Relaxed structures: Ba6Ga5O

One point defect at a time was put into Ba6Ga5O: Ga vacancy (4-fold site); Ba vacancy. The perfect cell has 24 atoms. Its lattice was held, and the atoms relaxed.

Ba6Ga5O (R-3c), relaxed in r2SCAN (our DFT code):
{"group": "R-3c", "cell": {"a": 7.86, "c": 41.797}, "sites": [["Ba", "36f", 0.0061, 0.4368, 0.7033], ["Ga", "12c", 0, 0, 0.1971], ["Ga", "18e", 0, 0.2016, 0.25], ["O", "6b", 0, 0, 0]]}

Ba6Ga5O (R-3c), relaxed in PBEsol (our DFT code):
{"group": "R-3c", "cell": {"a": 7.737, "c": 41.151}, "sites": [["Ba", "36f", 0.0049, 0.436, 0.7031], ["Ga", "12c", 0, 0, 0.1964], ["Ga", "18e", 0, 0.2042, 0.25], ["O", "6b", 0, 0, 0]]}

Ba6Ga5O (R-3c), relaxed in rev-vdW-DF2 (CP2K):
{"group": "R-3c", "cell": {"a": 7.896, "c": 42.067}, "sites": [["Ba", "36f", 0.0042, 0.4343, 0.2032], ["Ga", "12c", 0, 0, 0.1959], ["Ga", "18e", 0, 0.2063, 0.75], ["O", "6b", 0, 0, 0]]}

A neutral Ga vacancy (4-fold site) in Ba6Ga5O (R-3c), 24-atom cell, relaxed in r2SCAN (our DFT code):
{"group": "C2", "cell": {"a": 13.614, "b": 7.86, "c": 14.653, "beta": 108.04}, "sites": [["Ba", "4c", 0.049, 0.186, 0.14], ["Ba", "4c", 0.0532, 0.8229, 0.6481], ["Ba", "4c", 0.1696, 0.5315, 0.8579], ["Ba", "4c", 0.1728, 0.4617, 0.3604], ["Ba", "4c", 0.2385, 0.97, 0.3592], ["Ba", "4c", 0.241, 0.0256, 0.8651], ["Ga", "2a", 0, 0.5516, 0], ["Ga", "4c", 0.0525, 0.2572, 0.656], ["Ga", "4c", 0.0541, 0.7527, 0.1592], ["Ga", "4c", 0.0965, 0.1352, 0.4987], ["Ga", "4c", 0.1006, 0.852, 0.9997], ["O", "4c", 0.2478, 0.2523, 0.2515]]}

A neutral Ga vacancy (4-fold site) in Ba6Ga5O (R-3c), 24-atom cell, relaxed in PBEsol (our DFT code):
{"group": "C2", "cell": {"a": 13.401, "b": 7.737, "c": 14.426, "beta": 108.04}, "sites": [["Ba", "4c", 0.0484, 0.1867, 0.1407], ["Ba", "4c", 0.0532, 0.8202, 0.6474], ["Ba", "4c", 0.1699, 0.5323, 0.8584], ["Ba", "4c", 0.1723, 0.4617, 0.3605], ["Ba", "4c", 0.2377, 0.9674, 0.3586], ["Ba", "4c", 0.2404, 0.0272, 0.8641], ["Ga", "2a", 0, 0.5492, 0], ["Ga", "4c", 0.0538, 0.2557, 0.6588], ["Ga", "4c", 0.0548, 0.7528, 0.1619], ["Ga", "4c", 0.0981, 0.1384, 0.4988], ["Ga", "4c", 0.1017, 0.8538, 0.9999], ["O", "4c", 0.2483, 0.252, 0.2518]]}

A neutral Ga vacancy (4-fold site) in Ba6Ga5O (R-3c), 24-atom cell, relaxed in rev-vdW-DF2 (CP2K):
{"group": "C2", "cell": {"a": 13.676, "b": 7.896, "c": 14.745, "beta": 108.01}, "sites": [["Ba", "4c", 0.0485, 0.184, 0.14], ["Ba", "4c", 0.0502, 0.8219, 0.6458], ["Ba", "4c", 0.1689, 0.5335, 0.8584], ["Ba", "4c", 0.1717, 0.4614, 0.3598], ["Ba", "4c", 0.2401, 0.9683, 0.3598], ["Ba", "4c", 0.2402, 0.0284, 0.8636], ["Ga", "2a", 0, 0.5481, 0], ["Ga", "4c", 0.0525, 0.2544, 0.6611], ["Ga", "4c", 0.0546, 0.7534, 0.1633], ["Ga", "4c", 0.0998, 0.1383, 0.5008], ["Ga", "4c", 0.1035, 0.8536, 0.001], ["O", "4c", 0.2496, 0.2516, 0.2505]]}
